Relaxed surfaces of Ti2Be2C3 (P63/mmc)

Miller indices refer to the conventional cell with roughly a = 3.0 Å, c = 15.4 Å. A slab's termination, or an adsorbate's site, needn't be the most stable one. Unless it was free, the lattice is the bulk crystal's, which may come from another functional.

A (0001) slab (4 Be, 6 C and 4 Ti atoms), relaxed in r2SCAN:
14
Lattice="3.0513 0 0 -1.5257 2.6425 0 0 0 28.8024" pbc="T T F"
Be 1.526 0.881 7.447
C 0 1.762 7.913
Ti 0 0 9.189
C 1.526 0.881 10.546
Ti 0 0 11.9
C 0 1.762 13.174
Be 1.526 0.881 13.744
Be 0 1.762 15.059
C 1.526 0.881 15.628
Ti 0 0 16.902
C 0 1.762 18.256
Ti 0 0 19.613
C 1.526 0.881 20.889
Be 0 1.762 21.355

A (10-10) slab (16 Be, 24 C and 16 Ti atoms), relaxed in r2SCAN:
56
Lattice="3.0513 0 0 0 15.4174 0 0 0 27.0317" pbc="T T F"
C 0 3.854 7.681
Ti 1.526 2.526 8.292
Ti 1.526 5.182 8.292
C 0 1.244 9.155
C 0 6.464 9.155
Be 0 8.271 9.301
Be 0 14.855 9.301
Be 1.526 0.685 9.986
Be 1.526 7.023 9.986
C 1.526 8.889 9.98
C 1.526 14.237 9.98
C 1.526 3.854 10.061
Ti 0 2.496 10.875
Ti 0 5.213 10.875
Ti 0 10.121 10.889
Ti 0 13.005 10.889
C 1.526 11.563 11.415
C 1.526 1.248 11.805
C 1.526 6.461 11.805
Be 1.526 8.335 11.753
Be 1.526 14.791 11.753
C 0 8.933 12.606
C 0 14.194 12.606
Be 0 0.666 12.656
Be 0 7.042 12.656
C 0 3.854 12.77
Ti 1.526 2.499 13.497
Ti 1.526 5.21 13.497
Ti 1.526 10.207 13.535
Ti 1.526 12.919 13.535
C 0 11.563 14.261
C 0 1.224 14.426
C 0 6.485 14.426
Be 0 8.375 14.376
Be 0 14.751 14.376
C 1.526 8.957 15.226
C 1.526 14.17 15.226
Be 1.526 0.626 15.279
Be 1.526 7.083 15.279
C 1.526 3.854 15.617
Ti 0 2.412 16.143
Ti 0 5.296 16.143
Ti 0 10.204 16.157
Ti 0 12.922 16.157
Be 1.526 8.394 17.046
C 1.526 11.563 16.971
Be 1.526 14.732 17.046
C 1.526 1.181 17.052
C 1.526 6.528 17.052
Be 0 0.563 17.731
Be 0 7.146 17.731
C 0 8.953 17.877
C 0 14.173 17.877
Ti 1.526 10.235 18.74
Ti 1.526 12.891 18.74
C 0 11.563 19.351

A (20-21) slab (32 Be, 48 C and 32 Ti atoms), relaxed in r2SCAN with the first 50 atoms held:
112
Lattice="3.0513 0 0 1.5257 30.9479 0 0 0 27.6449" pbc="T T F"
C 1.526 0.695 11.514
Ti 3.051 12.417 11.634
Be 1.526 22.011 11.572
C 1.526 23.888 11.733
C 1.526 5.932 11.962
Be 1.526 7.809 12.123
Ti 3.051 17.402 12.061
C 1.526 29.124 12.182
Be 3.051 0.053 12.343
Ti 3.051 20.098 12.292
C 1.526 10.994 12.396
C 3.051 3.239 12.616
Be 1.526 14.18 12.669
Ti 3.051 25.083 12.72
C 1.526 16.057 12.83
Be 3.051 6.424 12.889
C 3.051 8.301 13.05
Ti 3.051 27.778 12.951
C 1.526 21.293 13.279
Ti 1.526 1.816 13.378
Be 1.526 23.17 13.44
C 3.051 13.538 13.498
Ti 1.526 4.511 13.609
Be 3.051 15.415 13.659
C 1.526 26.355 13.713
C 3.051 18.6 13.932
Ti 1.526 9.496 14.036
Be 1.526 29.541 13.986
C 3.051 0.47 14.147
Be 3.051 21.785 14.205
Ti 1.526 12.192 14.267
C 3.051 23.662 14.366
C 3.051 5.707 14.595
Ti 1.526 17.177 14.694
Be 3.051 7.584 14.756
C 3.051 28.899 14.815
Ti 1.526 19.872 14.925
C 3.051 10.769 15.029
Be 3.051 30.776 14.976
C 1.526 3.013 15.249
Be 3.051 13.954 15.302
Ti 1.526 24.857 15.352
Be 1.526 6.198 15.522
C 3.051 15.831 15.463
Ti 1.526 27.553 15.583
C 1.526 8.075 15.682
C 3.051 21.068 15.912
Ti 3.051 1.59 16.011
C 1.526 13.312 16.131
Be 3.051 22.945 16.073
C 3.051 3.693 7.651
Ti 1.526 2.318 8.155
Ti 1.526 4.97 8.384
C 3.051 0.939 8.882
Be 1.526 30.096 8.899
C 3.051 19.035 8.987
C 3.051 6.188 9.339
Ti 1.526 17.638 9.481
C 3.051 29.388 9.535
Be 1.526 0.337 9.674
Be 3.051 7.967 9.681
Ti 1.526 20.305 9.705
C 1.526 3.479 9.996
Be 1.526 6.65 10.225
Be 3.051 14.436 10.233
C 3.051 16.264 10.203
Ti 1.526 25.314 10.247
Ti 1.526 28.148 10.329
C 1.526 8.541 10.428
Ti 3.051 2.046 10.746
C 3.051 21.534 10.677
C 3.051 26.58 10.73
C 1.526 13.725 10.846
Be 3.051 23.293 10.896
Ti 3.051 4.758 10.971
Be 1.526 15.647 10.993
C 1.526 18.824 11.321
Be 3.051 29.812 11.365
Ti 3.051 9.624 11.474
Ti 3.051 4.384 16.171
Be 1.526 15.151 16.29
C 3.051 26.168 16.251
Be 3.051 29.335 16.64
Ti 3.051 9.255 16.674
C 1.526 0.297 16.796
C 1.526 18.318 16.772
Be 1.526 21.59 16.836
Ti 3.051 11.97 16.903
C 1.526 23.418 16.95
C 1.526 5.468 17.216
Ti 3.051 16.853 17.279
Be 1.526 7.361 17.421
C 1.526 28.733 17.422
Be 1.526 30.539 17.413
Ti 3.051 19.722 17.513
C 1.526 10.535 17.647
Be 3.051 6.043 17.963
Be 1.526 13.695 17.974
C 1.526 15.569 18.103
Ti 3.051 24.585 18.067
Ti 3.051 27.361 18.127
C 3.051 7.823 18.306
C 1.526 20.774 18.525
C 1.526 26.012 18.566
Be 3.051 14.89 18.74
C 3.051 13.072 18.764
Be 1.526 22.743 18.787
Ti 1.526 9.049 19.261
Be 3.051 21.364 19.273
C 3.051 23.102 19.383
Ti 1.526 11.709 19.487
C 3.051 10.322 19.988
